Relaxed structures from a DFT study of Zn at the coincidence interface of Cu(111) with N-terminated TiN(111)

They can include metastable forms and reference structures, such as a clean host or a free molecule. Learned potentials proposed many of the starting structures, and made any amorphous part.

A periodic cell (Cu83N36Ti27Zn), relaxed in r2SCAN with the first 30 atoms held:
147
Lattice="7.5849 4.3791 0 -7.5849 4.3791 0 0 0 22.9093" pbc="T T T"
Ti -0.851 1.461 18.439
Ti -3.37 2.925 18.439
Ti 1.687 2.925 18.439
Ti -5.907 4.39 18.439
Ti -0.851 4.391 18.439
Ti 4.206 4.391 18.439
Ti -3.379 5.839 18.439
Ti 1.677 5.84 18.439
Ti -0.841 7.304 18.439
N -5.062 2.926 19.383
N -0.005 2.925 19.383
N 5.052 2.926 19.383
N -0.005 0.006 19.515
N -2.533 1.466 19.525
N 2.523 1.466 19.525
N -2.533 4.385 19.515
N 2.523 4.385 19.515
N -0.005 5.845 19.525
Cu -1.255 0.756 21.129
Cu -2.557 2.927 21.129
Cu 2.499 2.927 21.129
Cu -6.315 5.093 21.129
Cu -3.784 5.135 21.129
Cu -1.259 5.093 21.129
Cu 1.273 5.135 21.129
Cu 3.798 5.093 21.129
Cu -0.029 7.306 21.129
Cu -5.062 2.926 21.278
Cu -0.005 2.925 21.278
Cu 5.052 2.926 21.278
Cu -0.007 0.005 0.27
Cu -1.284 2.195 0.315
Cu 1.264 2.184 0.314
Cu 3.773 2.195 0.314
Cu -5.057 4.395 0.315
Cu -2.535 4.384 0.27
Cu 0 4.395 0.314
Cu 2.522 4.384 0.269
Cu 5.056 4.396 0.314
Cu -1.264 6.563 0.315
Cu 1.245 6.574 0.315
Cu 3.792 6.563 0.315
Cu -2.535 1.465 2.379
Cu -0.008 1.461 2.365
Cu 2.521 1.465 2.377
Cu -6.331 3.657 2.366
Cu -3.796 3.655 2.366
Cu -1.274 3.657 2.365
Cu 1.261 3.656 2.364
Cu 3.783 3.657 2.365
Cu 6.318 3.656 2.365
Cu -2.537 5.84 2.365
Cu -0.007 5.844 2.379
Cu 2.52 5.839 2.365
Cu -1.27 0.736 4.429
Cu 1.258 0.736 4.428
Cu -5.064 2.924 4.429
Cu -2.535 2.925 4.43
Cu -0.007 2.926 4.428
Cu 2.522 2.925 4.427
Cu 5.049 2.926 4.429
Cu -3.8 5.115 4.429
Cu -1.273 5.115 4.429
Cu 1.257 5.114 4.43
Cu 3.785 5.114 4.43
Cu -0.007 7.304 4.43
Cu -0.004 0.006 6.479
Cu -3.797 2.192 6.494
Cu -1.274 2.196 6.494
Cu 1.26 2.194 6.492
Cu 3.78 2.196 6.493
Cu -5.062 4.386 6.489
Cu -2.538 4.385 6.48
Cu -0.009 4.391 6.49
Cu 2.522 4.383 6.482
Cu 5.054 4.391 6.491
Cu -1.27 6.573 6.494
Cu 1.252 6.572 6.495
Cu -0.015 1.454 8.545
Cu -6.333 3.664 8.546
Cu -3.788 3.652 8.546
Cu -1.283 3.669 8.544
Cu 1.258 3.66 8.538
Cu 3.791 3.671 8.541
Cu 6.333 3.657 8.544
Cu -2.543 5.834 8.546
Cu 2.513 5.835 8.549
Cu -2.533 1.47 8.591
Cu -5.064 5.833 8.581
Cu -0.011 5.848 8.592
Cu -5.065 2.927 10.496
Cu -0.017 2.927 10.491
Cu 5.058 2.927 10.493
Cu 1.237 0.747 10.646
Cu -2.509 2.926 10.647
Zn 2.534 2.932 10.627
Cu -3.809 5.081 10.643
Cu -1.284 5.138 10.644
Cu 1.231 5.112 10.647
Cu 6.298 5.097 10.642
Cu 3.783 5.156 10.645
Cu 0.012 7.305 10.646
N -2.529 4.384 12.25
N -0.001 0.005 12.251
N -2.529 1.466 12.26
N 2.531 1.471 12.262
N 2.531 4.379 12.252
N -0.001 5.844 12.261
N -5.056 2.925 12.393
N 0.005 2.925 12.389
N 5.046 2.924 12.392
Ti 0.844 1.462 13.341
Ti -1.691 2.926 13.337
Ti -4.211 4.39 13.339
Ti 0.844 4.39 13.342
Ti 5.902 4.39 13.332
Ti -1.683 5.842 13.332
Ti 3.373 5.842 13.339
Ti 0.837 7.305 13.336
Ti 3.373 2.925 13.384
N -0.846 1.464 14.658
N -3.37 2.926 14.658
N 1.681 2.925 14.664
N -5.902 4.386 14.659
N -0.846 4.386 14.658
N 4.212 4.389 14.662
N -3.373 5.841 14.662
N 1.683 5.843 14.659
N -0.844 7.305 14.659
Ti -0.002 0.006 15.886
Ti -2.532 1.462 15.885
Ti 2.523 1.465 15.893
Ti -5.061 2.925 15.887
Ti -0.001 2.925 15.887
Ti 5.055 2.925 15.891
Ti -2.532 4.389 15.885
Ti 2.523 4.386 15.892
Ti -0.002 5.845 15.887
N 0.839 1.464 17.117
N -1.692 2.925 17.114
N 3.365 2.925 17.117
N -4.216 4.386 17.117
N 0.839 4.388 17.117
N 5.897 4.387 17.117
N -1.687 5.843 17.117
N 3.369 5.844 17.117
N 0.837 7.304 17.116

A periodic cell (Cu83N36Ti27Zn), relaxed in r2SCAN with the first 30 atoms held:
147
Lattice="7.5849 4.3791 0 -7.5849 4.3791 0 0 0 22.9093" pbc="T T T"
Ti -0.851 1.461 18.439
Ti -3.37 2.925 18.439
Ti 1.687 2.925 18.439
Ti -5.907 4.39 18.439
Ti -0.851 4.391 18.439
Ti 4.206 4.391 18.439
Ti -3.379 5.839 18.439
Ti 1.677 5.84 18.439
Ti -0.841 7.304 18.439
N -5.062 2.926 19.383
N -0.005 2.925 19.383
N 5.052 2.926 19.383
N -0.005 0.006 19.515
N -2.533 1.466 19.525
N 2.523 1.466 19.525
N -2.533 4.385 19.515
N 2.523 4.385 19.515
N -0.005 5.845 19.525
Cu -1.255 0.756 21.129
Cu -2.557 2.927 21.129
Cu 2.499 2.927 21.129
Cu -6.315 5.093 21.129
Cu -3.784 5.135 21.129
Cu -1.259 5.093 21.129
Cu 1.273 5.135 21.129
Cu 3.798 5.093 21.129
Cu -0.029 7.306 21.129
Cu -5.062 2.926 21.278
Cu -0.005 2.925 21.278
Cu 5.052 2.926 21.278
Cu -0.006 0.004 0.27
Cu -1.283 2.194 0.314
Cu 1.264 2.184 0.314
Cu 3.773 2.194 0.314
Cu -5.057 4.395 0.315
Cu -2.535 4.384 0.27
Cu 0 4.396 0.314
Cu 2.522 4.384 0.269
Cu 5.057 4.396 0.315
Cu -1.265 6.563 0.315
Cu 1.245 6.573 0.314
Cu 3.792 6.563 0.315
Cu -2.534 1.466 2.379
Cu -0.008 1.46 2.365
Cu 2.521 1.465 2.378
Cu -6.33 3.655 2.366
Cu -3.795 3.655 2.366
Cu -1.273 3.658 2.365
Cu 1.262 3.656 2.362
Cu 3.783 3.657 2.365
Cu 6.318 3.656 2.366
Cu -2.538 5.84 2.366
Cu -0.007 5.844 2.378
Cu 2.52 5.839 2.366
Cu -1.269 0.736 4.431
Cu 1.258 0.731 4.426
Cu -5.063 2.924 4.432
Cu -2.534 2.926 4.431
Cu -0.006 2.926 4.427
Cu 2.522 2.925 4.426
Cu 5.049 2.926 4.431
Cu -3.801 5.115 4.431
Cu -1.274 5.117 4.427
Cu 1.258 5.114 4.427
Cu 3.788 5.116 4.428
Cu -0.007 7.303 4.431
Cu -0.005 0.004 6.483
Cu -3.793 2.195 6.496
Cu -1.273 2.196 6.496
Cu 1.26 2.186 6.484
Cu 3.782 2.195 6.496
Cu -5.062 4.387 6.496
Cu -2.536 4.387 6.483
Cu -0.012 4.394 6.484
Cu 2.529 4.388 6.475
Cu 5.055 4.392 6.495
Cu -1.27 6.574 6.497
Cu 1.253 6.573 6.497
Cu -0.018 1.445 8.551
Cu -2.534 1.467 8.596
Cu -6.331 3.667 8.552
Cu -3.785 3.657 8.551
Cu -1.288 3.668 8.553
Zn 1.273 3.658 8.552
Cu 3.796 3.667 8.551
Cu 6.329 3.656 8.551
Cu -5.056 5.837 8.599
Cu -2.539 5.835 8.552
Cu 2.524 5.847 8.551
Cu -0.011 5.856 8.601
Cu -5.063 2.927 10.501
Cu -0.018 2.919 10.504
Cu 5.054 2.924 10.5
Cu -2.516 2.922 10.65
Cu 6.3 5.094 10.649
Cu 1.248 0.757 10.65
Cu 2.553 2.921 10.662
Cu -3.811 5.095 10.65
Cu -1.281 5.134 10.655
Cu 1.247 5.104 10.661
Cu 3.778 5.136 10.652
Cu 0.017 7.305 10.652
N -0.002 0.005 12.251
N -2.53 1.464 12.261
N 2.527 1.463 12.263
N -2.53 4.384 12.252
N 2.526 4.383 12.252
N -0.002 5.843 12.264
N -5.058 2.924 12.395
N 0 2.925 12.398
N 5.054 2.923 12.395
Ti 0.845 1.459 13.338
Ti -1.694 2.925 13.337
Ti 3.364 2.925 13.342
Ti -4.212 4.39 13.338
Ti 0.844 4.39 13.342
Ti 5.901 4.39 13.337
Ti -1.684 5.839 13.339
Ti 3.372 5.839 13.338
Ti 0.835 7.304 13.338
N -0.847 1.463 14.66
N -3.372 2.925 14.66
N 1.684 2.925 14.661
N -5.903 4.386 14.66
N -0.847 4.385 14.66
N 4.21 4.386 14.66
N -3.375 5.842 14.66
N 1.682 5.843 14.66
N -0.844 7.304 14.66
Ti -0.004 0.005 15.888
Ti -2.532 1.464 15.888
Ti 2.525 1.465 15.889
Ti -5.06 2.924 15.888
Ti -0.003 2.924 15.889
Ti 5.053 2.925 15.889
Ti -2.532 4.385 15.888
Ti 2.525 4.385 15.889
Ti -0.003 5.844 15.889
N 0.84 1.464 17.117
N -1.691 2.925 17.116
N 3.365 2.925 17.117
N -4.217 4.386 17.117
N 0.84 4.386 17.117
N 5.897 4.386 17.117
N -1.688 5.843 17.117
N 3.368 5.843 17.117
N 0.837 7.304 17.116

A periodic cell (Cu83N36Ti27Zn), relaxed in r2SCAN with the first 30 atoms held:
147
Lattice="7.5849 4.3791 0 -7.5849 4.3791 0 0 0 22.9093" pbc="T T T"
Ti -0.851 1.461 18.439
Ti -3.37 2.925 18.439
Ti 1.687 2.925 18.439
Ti -5.907 4.39 18.439
Ti -0.851 4.391 18.439
Ti 4.206 4.391 18.439
Ti -3.379 5.839 18.439
Ti 1.677 5.84 18.439
Ti -0.841 7.304 18.439
N -5.062 2.926 19.383
N -0.005 2.925 19.383
N 5.052 2.926 19.383
N -0.005 0.006 19.515
N -2.533 1.466 19.525
N 2.523 1.466 19.525
N -2.533 4.385 19.515
N 2.523 4.385 19.515
N -0.005 5.845 19.525
Cu -1.255 0.756 21.129
Cu -2.557 2.927 21.129
Cu 2.499 2.927 21.129
Cu -6.315 5.093 21.129
Cu -3.784 5.135 21.129
Cu -1.259 5.093 21.129
Cu 1.273 5.135 21.129
Cu 3.798 5.093 21.129
Cu -0.029 7.306 21.129
Cu -5.062 2.926 21.278
Cu -0.005 2.925 21.278
Cu 5.052 2.926 21.278
Cu -0.006 0.005 0.269
Cu -1.283 2.195 0.314
Cu 1.264 2.184 0.314
Cu 3.774 2.195 0.313
Cu -5.056 4.395 0.314
Cu -2.534 4.384 0.269
Cu 0 4.395 0.314
Cu 2.522 4.384 0.269
Cu 5.058 4.395 0.314
Cu -1.264 6.563 0.315
Cu 1.246 6.573 0.314
Cu 3.792 6.563 0.314
Cu -2.534 1.465 2.378
Cu -0.007 1.461 2.364
Cu 2.522 1.465 2.376
Cu -6.329 3.657 2.364
Cu -3.794 3.655 2.364
Cu -1.274 3.658 2.365
Cu 1.262 3.656 2.364
Cu 3.784 3.657 2.364
Cu 6.32 3.656 2.365
Cu -2.535 5.84 2.365
Cu -0.006 5.844 2.378
Cu 2.521 5.838 2.365
Cu -1.269 0.736 4.43
Cu 1.259 0.736 4.426
Cu -5.062 2.922 4.427
Cu -2.535 2.925 4.43
Cu -0.008 2.927 4.427
Cu 2.523 2.924 4.426
Cu 5.054 2.927 4.427
Cu -3.798 5.114 4.426
Cu -1.27 5.116 4.43
Cu 1.258 5.113 4.43
Cu 3.788 5.113 4.429
Cu -0.004 7.304 4.43
Cu -0.004 0.006 6.481
Cu -1.275 2.196 6.495
Cu 1.255 2.197 6.485
Cu 3.79 2.198 6.485
Cu -5.06 4.382 6.485
Cu -2.533 4.385 6.481
Cu -0.006 4.39 6.495
Cu 2.524 4.384 6.481
Cu 5.056 4.39 6.495
Cu -1.264 6.573 6.495
Cu 1.255 6.571 6.496
Cu 3.79 6.569 6.495
Cu -2.533 1.466 8.595
Cu -0.024 1.454 8.551
Zn 2.524 1.466 8.597
Cu -3.776 3.645 8.551
Cu -1.272 3.666 8.55
Cu 1.268 3.666 8.552
Cu 3.789 3.678 8.551
Cu 6.328 3.654 8.55
Cu -2.527 5.833 8.552
Cu -0.004 5.845 8.596
Cu 2.518 5.836 8.55
Cu 1.247 8.035 8.551
Cu -5.061 2.926 10.5
Cu -0.003 2.924 10.5
Cu 5.051 2.924 10.5
Cu -2.508 2.921 10.648
Cu -1.277 5.134 10.65
Cu 1.245 5.098 10.649
Cu 3.777 5.138 10.649
Cu 6.3 5.094 10.648
Cu 0.016 7.3 10.649
Cu 1.243 0.752 10.663
Cu 2.547 2.929 10.662
Cu -3.805 5.092 10.662
N -0.004 0.004 12.255
N -2.531 1.464 12.261
N 2.526 1.464 12.26
N -2.53 4.383 12.255
N 2.526 4.385 12.255
N -0.002 5.843 12.261
N -5.059 2.925 12.395
N -0.002 2.924 12.395
N 5.054 2.924 12.395
Ti 0.843 1.461 13.342
Ti -1.694 2.925 13.337
Ti 3.363 2.925 13.342
Ti -4.213 4.39 13.342
Ti 0.843 4.391 13.339
Ti 5.9 4.391 13.338
Ti -1.685 5.84 13.339
Ti 3.372 5.839 13.337
Ti 0.835 7.304 13.338
N -0.847 1.463 14.661
N -3.372 2.925 14.661
N 1.684 2.925 14.661
N -5.904 4.386 14.661
N -0.847 4.386 14.661
N 4.21 4.386 14.661
N -3.375 5.843 14.661
N 1.681 5.842 14.661
N -0.844 7.304 14.661
Ti -0.003 0.005 15.889
Ti -2.532 1.465 15.888
Ti 2.525 1.465 15.889
Ti -5.061 2.925 15.889
Ti -0.003 2.925 15.889
Ti 5.053 2.924 15.889
Ti -2.532 4.385 15.889
Ti 2.524 4.385 15.889
Ti -0.004 5.844 15.889
N 0.84 1.464 17.117
N -1.692 2.925 17.117
N 3.365 2.925 17.117
N -4.217 4.386 17.117
N 0.84 4.387 17.117
N 5.896 4.387 17.117
N -1.688 5.843 17.117
N 3.368 5.843 17.117
N 0.837 7.304 17.117

A periodic cell (Cu83N36Ti27Zn), relaxed in r2SCAN with the first 30 atoms held:
147
Lattice="7.5849 4.3791 0 -7.5849 4.3791 0 0 0 22.9093" pbc="T T T"
Ti -0.851 1.461 18.439
Ti -3.37 2.925 18.439
Ti 1.687 2.925 18.439
Ti -5.907 4.39 18.439
Ti -0.851 4.391 18.439
Ti 4.206 4.391 18.439
Ti -3.379 5.839 18.439
Ti 1.677 5.84 18.439
Ti -0.841 7.304 18.439
N -5.062 2.926 19.383
N -0.005 2.925 19.383
N 5.052 2.926 19.383
N -0.005 0.006 19.515
N -2.533 1.466 19.525
N 2.523 1.466 19.525
N -2.533 4.385 19.515
N 2.523 4.385 19.515
N -0.005 5.845 19.525
Cu -1.255 0.756 21.129
Cu -2.557 2.927 21.129
Cu 2.499 2.927 21.129
Cu -6.315 5.093 21.129
Cu -3.784 5.135 21.129
Cu -1.259 5.093 21.129
Cu 1.273 5.135 21.129
Cu 3.798 5.093 21.129
Cu -0.029 7.306 21.129
Cu -5.062 2.926 21.278
Cu -0.005 2.925 21.278
Cu 5.052 2.926 21.278
Cu -0.004 0.005 0.27
Cu -1.281 2.195 0.314
Cu 1.266 2.184 0.314
Cu 3.776 2.195 0.315
Cu -5.054 4.396 0.315
Cu -2.532 4.384 0.27
Cu 0.002 4.396 0.314
Cu 2.524 4.384 0.269
Cu 5.059 4.396 0.315
Cu -1.263 6.564 0.315
Cu 1.247 6.574 0.315
Cu 3.794 6.564 0.315
Cu -2.531 1.466 2.379
Cu -0.004 1.462 2.365
Cu 2.525 1.466 2.379
Cu -6.326 3.658 2.366
Cu -3.791 3.657 2.366
Cu -1.269 3.658 2.365
Cu 1.265 3.657 2.364
Cu 3.787 3.658 2.366
Cu 6.322 3.657 2.366
Cu -2.532 5.841 2.366
Cu -0.003 5.845 2.379
Cu 2.525 5.84 2.366
Cu -1.264 0.738 4.429
Cu 1.263 0.738 4.43
Cu -5.057 2.927 4.43
Cu -2.528 2.926 4.43
Cu 0 2.927 4.428
Cu 2.527 2.927 4.429
Cu 5.056 2.927 4.43
Cu -3.794 5.116 4.43
Cu -1.264 5.115 4.429
Cu 1.263 5.115 4.43
Cu 3.792 5.117 4.43
Cu 0 7.305 4.43
Cu 0.002 0.005 6.479
Cu -3.787 2.197 6.494
Cu -1.265 2.197 6.497
Cu 1.266 2.196 6.497
Cu 3.787 2.198 6.493
Cu -5.056 4.392 6.493
Cu -2.529 4.388 6.479
Cu 0.003 4.389 6.496
Cu 2.533 4.388 6.479
Cu 5.062 4.393 6.492
Cu -1.261 6.571 6.493
Cu 1.262 6.573 6.494
Cu -0.004 1.44 8.542
Cu -6.323 3.663 8.547
Cu -3.783 3.66 8.546
Cu -1.282 3.677 8.542
Cu 1.294 3.666 8.542
Cu 3.797 3.672 8.544
Cu -2.539 5.841 8.544
Cu 2.529 5.84 8.547
Cu -1.249 8.028 8.544
Cu -2.527 1.469 8.592
Cu 2.531 1.467 8.592
Cu 0.004 5.849 8.593
Cu -5.055 2.927 10.496
Zn 0.002 2.927 10.48
Cu 5.058 2.927 10.495
Cu -2.515 2.924 10.649
Cu 2.572 2.925 10.638
Cu -3.802 5.096 10.646
Cu 3.783 5.138 10.647
Cu 6.3 5.082 10.638
Cu -1.281 5.154 10.639
Cu 0.026 7.307 10.646
Cu 1.264 0.749 10.651
Cu 1.258 5.109 10.65
N 0 0.01 12.249
N -2.527 4.381 12.249
N 2.522 4.383 12.249
N -2.527 1.469 12.257
N 2.522 1.466 12.258
N 0 5.84 12.258
N -5.059 2.925 12.391
N -0.002 2.925 12.413
N 5.055 2.925 12.39
Ti 3.363 2.926 13.336
Ti -4.213 4.392 13.335
Ti 5.901 4.392 13.335
Ti -1.685 5.84 13.335
Ti 3.372 5.84 13.335
Ti 0.835 7.305 13.336
Ti 0.847 1.455 13.354
Ti -1.7 2.926 13.354
Ti 0.847 4.398 13.354
N -0.847 1.463 14.662
N -3.374 2.926 14.66
N 1.685 2.926 14.663
N -5.902 4.385 14.66
N -0.847 4.387 14.662
N 4.209 4.387 14.658
N -3.375 5.842 14.658
N 1.683 5.845 14.66
N -0.843 7.305 14.658
Ti -0.005 0.006 15.888
Ti -2.531 1.463 15.889
Ti 2.526 1.466 15.889
Ti -5.06 2.925 15.884
Ti -0.003 2.925 15.891
Ti 5.053 2.925 15.885
Ti -2.531 4.387 15.888
Ti 2.526 4.384 15.888
Ti -0.005 5.845 15.889
N 0.84 1.464 17.117
N -1.692 2.925 17.116
N 3.366 2.925 17.116
N -4.217 4.387 17.117
N 0.84 4.388 17.117
N 5.896 4.386 17.117
N -1.688 5.844 17.117
N 3.368 5.843 17.117
N 0.837 7.304 17.116

A slab (Cu84N36Ti27Zn), relaxed in r2SCAN with the first 30 atoms held:
148
Lattice="7.5849 4.3791 0 -7.5849 4.3791 0 0 0 34.14" pbc="T T F"
Ti -0.851 1.46 12.562
Ti -3.37 2.925 12.562
Ti 1.687 2.925 12.562
Ti -5.908 4.39 12.562
Ti -0.851 4.39 12.562
Ti 4.206 4.39 12.562
Ti -3.38 5.839 12.562
Ti 1.677 5.839 12.562
Ti -0.842 7.304 12.562
N -5.062 2.925 13.506
N -0.005 2.925 13.506
N 5.052 2.925 13.506
N -0.005 0.006 13.638
N -2.534 1.465 13.649
N 2.523 1.465 13.649
N -2.534 4.385 13.638
N 2.523 4.385 13.638
N -0.005 5.844 13.649
Cu -1.256 0.756 15.253
Cu -2.558 2.927 15.253
Cu 2.499 2.927 15.253
Cu -6.316 5.093 15.253
Cu -3.784 5.134 15.253
Cu -1.259 5.093 15.253
Cu 1.273 5.135 15.253
Cu 3.798 5.093 15.253
Cu -0.029 7.306 15.253
Cu -5.062 2.925 15.401
Cu -0.005 2.925 15.401
Cu 5.052 2.925 15.401
Zn 1.681 2.925 5.368
N 0.003 0.02 6.516
N -2.534 1.466 6.48
N 2.504 1.497 6.452
N -5.061 2.925 6.48
N 0.032 2.925 6.452
N 5.035 2.925 6.516
N -2.534 4.384 6.48
N 2.504 4.353 6.451
N 0.003 5.83 6.516
Ti -1.7 2.925 7.305
Ti -4.215 4.377 7.306
Ti 5.892 4.388 7.338
Ti -1.693 5.841 7.339
Ti 3.369 5.852 7.306
Ti 0.841 7.304 7.339
Ti 0.809 1.417 7.436
Ti 3.422 2.925 7.436
Ti 0.809 4.433 7.435
N -0.847 1.469 8.806
N -3.375 2.925 8.782
N 1.682 2.925 8.845
N -5.902 4.389 8.806
N -0.846 4.381 8.806
N 4.203 4.386 8.806
N -3.382 5.842 8.806
N 1.683 5.84 8.806
N -0.847 7.304 8.825
Ti -2.532 1.463 9.994
Ti 2.523 1.465 10.021
Ti -5.063 2.924 9.995
Ti -0.004 2.924 10.021
Ti 5.061 2.924 10.017
Ti -2.532 4.385 9.993
Ti 2.523 4.383 10.02
Ti 7.576 4.375 10.016
Ti -0.009 5.852 10.017
N 0.837 1.464 11.24
N -1.693 2.924 11.232
N 3.368 2.924 11.24
N -4.217 4.381 11.232
N 0.837 4.385 11.24
N 5.893 4.386 11.239
N -1.692 5.841 11.239
N 3.369 5.847 11.232
N 0.841 7.303 11.239
Cu -0.005 0.007 17.306
Cu -2.533 4.386 17.307
Cu 2.524 4.386 17.306
Cu -1.281 2.197 17.352
Cu 1.265 2.185 17.353
Cu 3.775 2.197 17.353
Cu -5.054 4.397 17.352
Cu 0.003 4.397 17.353
Cu 5.059 4.397 17.352
Cu -1.263 6.565 17.353
Cu 1.247 6.576 17.353
Cu 3.793 6.564 17.353
Cu -2.533 1.468 19.421
Cu -0.006 1.463 19.406
Cu 2.523 1.468 19.421
Cu -6.329 3.66 19.406
Cu -3.792 3.659 19.406
Cu -1.272 3.66 19.406
Cu 1.264 3.659 19.406
Cu 3.785 3.66 19.406
Cu 6.321 3.659 19.406
Cu -2.534 5.842 19.406
Cu -0.005 5.847 19.421
Cu 2.522 5.842 19.406
Cu -1.266 0.739 21.477
Cu 1.26 0.739 21.477
Cu -5.059 2.929 21.468
Cu -2.531 2.93 21.477
Cu -0.002 2.929 21.468
Cu 2.526 2.93 21.477
Cu 5.054 2.929 21.468
Cu -3.794 5.118 21.477
Cu -1.268 5.118 21.477
Cu 1.262 5.118 21.477
Cu 3.788 5.118 21.477
Cu -0.003 7.309 21.477
Cu -0.003 0.01 23.541
Cu -3.796 2.2 23.539
Cu -1.266 2.2 23.539
Cu 1.261 2.2 23.539
Cu 3.79 2.2 23.539
Cu -5.06 4.389 23.539
Cu -2.532 4.389 23.541
Cu -0.003 4.389 23.539
Cu 2.525 4.389 23.541
Cu 5.054 4.389 23.539
Cu -1.268 6.579 23.539
Cu 1.262 6.58 23.539
Cu -2.528 1.472 25.598
Cu 0 1.472 25.599
Cu 2.528 1.472 25.598
Cu -6.321 3.662 25.599
Cu -3.793 3.662 25.599
Cu -1.264 3.662 25.599
Cu 1.264 3.662 25.599
Cu 3.792 3.662 25.599
Cu 6.32 3.662 25.599
Cu -2.529 5.851 25.599
Cu 0 5.852 25.598
Cu 2.528 5.851 25.599
Cu -1.266 0.742 27.639
Cu 1.262 0.742 27.639
Cu -5.058 2.931 27.639
Cu -2.53 2.931 27.639
Cu -0.002 2.931 27.639
Cu 2.527 2.931 27.639
Cu 5.055 2.931 27.639
Cu -3.794 5.121 27.639
Cu -1.266 5.121 27.639
Cu 1.262 5.121 27.639
Cu 3.791 5.121 27.639
Cu -0.002 7.311 27.639

A slab (Cu83N36Ti27Zn), relaxed in r2SCAN with the first 30 atoms held:
147
Lattice="7.5849 4.3791 0 -7.5849 4.3791 0 0 0 34.14" pbc="T T F"
Ti -0.851 1.46 12.562
Ti -3.37 2.925 12.562
Ti 1.687 2.925 12.562
Ti -5.908 4.39 12.562
Ti -0.851 4.39 12.562
Ti 4.206 4.39 12.562
Ti -3.38 5.839 12.562
Ti 1.677 5.839 12.562
Ti -0.842 7.304 12.562
N -5.062 2.925 13.506
N -0.005 2.925 13.506
N 5.052 2.925 13.506
N -0.005 0.006 13.638
N -2.534 1.465 13.649
N 2.523 1.465 13.649
N -2.534 4.385 13.638
N 2.523 4.385 13.638
N -0.005 5.844 13.649
Cu -1.256 0.756 15.253
Cu -2.558 2.927 15.253
Cu 2.499 2.927 15.253
Cu -6.316 5.093 15.253
Cu -3.784 5.134 15.253
Cu -1.259 5.093 15.253
Cu 1.273 5.135 15.253
Cu 3.798 5.093 15.253
Cu -0.029 7.306 15.253
Cu -5.062 2.925 15.401
Cu -0.005 2.925 15.401
Cu 5.052 2.925 15.401
N -0.005 0.006 6.5
N -2.534 1.466 6.5
N 2.523 1.466 6.5
N -5.062 2.925 6.5
N -0.005 2.925 6.501
N 5.051 2.925 6.5
N -2.534 4.385 6.5
N 2.523 4.385 6.5
N -0.005 5.845 6.5
Ti 0.837 1.466 7.308
Ti -1.691 2.925 7.308
Ti 3.366 2.925 7.308
Ti -4.219 4.385 7.308
Ti 0.837 4.385 7.308
Ti 5.894 4.385 7.308
Ti -1.691 5.845 7.308
Ti 3.366 5.845 7.308
Ti 0.838 7.304 7.308
N -0.848 1.464 8.845
N -3.375 2.925 8.845
N 1.681 2.925 8.845
N -5.905 4.385 8.845
N -0.848 4.385 8.845
N 4.208 4.385 8.845
N -3.376 5.844 8.845
N 1.68 5.844 8.845
N -0.847 7.304 8.845
Ti -0.004 0.004 9.991
Ti -2.533 1.464 9.991
Ti 2.524 1.464 9.991
Ti -5.061 2.924 9.992
Ti -0.005 2.924 9.992
Ti 5.052 2.924 9.993
Ti -2.533 4.384 9.991
Ti 2.524 4.383 9.991
Ti -0.005 5.843 9.991
N 0.838 1.465 11.236
N -1.69 2.924 11.236
N 3.366 2.924 11.236
N -4.219 4.384 11.236
N 0.838 4.384 11.236
N 5.894 4.384 11.236
N -1.69 5.844 11.236
N 3.367 5.844 11.236
N 0.838 7.303 11.236
Cu -0.004 0.009 17.308
Cu -2.532 4.388 17.308
Cu 2.524 4.388 17.308
Cu -1.281 2.199 17.354
Cu 1.266 2.188 17.354
Cu 3.776 2.199 17.354
Cu -5.053 4.399 17.353
Cu 0.003 4.399 17.353
Cu 5.06 4.399 17.353
Cu -1.262 6.566 17.354
Cu 1.248 6.578 17.354
Cu 3.794 6.566 17.354
Cu -2.533 1.471 19.422
Cu -0.005 1.466 19.407
Cu 2.524 1.471 19.423
Cu -6.328 3.664 19.407
Cu -3.791 3.662 19.407
Cu -1.271 3.663 19.407
Cu 1.265 3.662 19.408
Cu 3.785 3.664 19.408
Cu 6.321 3.662 19.407
Cu -2.534 5.846 19.407
Cu 2.523 5.846 19.407
Cu -0.004 5.85 19.422
Cu -1.265 0.745 21.477
Cu 1.261 0.744 21.48
Cu -5.058 2.934 21.469
Cu -2.53 2.935 21.478
Cu -0.001 2.934 21.471
Cu 2.527 2.935 21.48
Cu 5.055 2.934 21.471
Cu -3.793 5.123 21.48
Cu -1.268 5.123 21.478
Cu 1.263 5.124 21.48
Cu 3.789 5.123 21.48
Cu -0.002 7.314 21.478
Cu -0.004 0.014 23.543
Cu -3.797 2.205 23.542
Cu -1.268 2.205 23.542
Cu 1.26 2.205 23.544
Cu 3.789 2.205 23.543
Cu -5.061 4.391 23.54
Cu -2.533 4.393 23.543
Cu -0.007 4.395 23.54
Cu 2.524 4.394 23.545
Cu 5.055 4.395 23.54
Cu -1.268 6.584 23.542
Cu 1.26 6.585 23.541
Cu -2.528 1.478 25.602
Cu 0 1.478 25.6
Cu 2.529 1.479 25.6
Cu -6.32 3.669 25.602
Cu -3.792 3.668 25.603
Cu -1.263 3.668 25.602
Cu 1.265 3.668 25.602
Cu 3.793 3.668 25.601
Cu 6.321 3.668 25.603
Cu -2.528 5.857 25.6
Cu 0.001 5.857 25.602
Cu 2.529 5.858 25.6
Cu -1.265 0.749 27.642
Cu 1.259 0.741 27.646
Cu -5.057 2.939 27.642
Cu -2.529 2.939 27.643
Cu -0.009 2.938 27.647
Cu 5.065 2.938 27.646
Cu -3.788 5.121 27.646
Cu -1.264 5.128 27.641
Cu 1.259 5.136 27.647
Cu 3.796 5.136 27.647
Cu 0 7.318 27.643
Zn 2.527 2.938 27.791
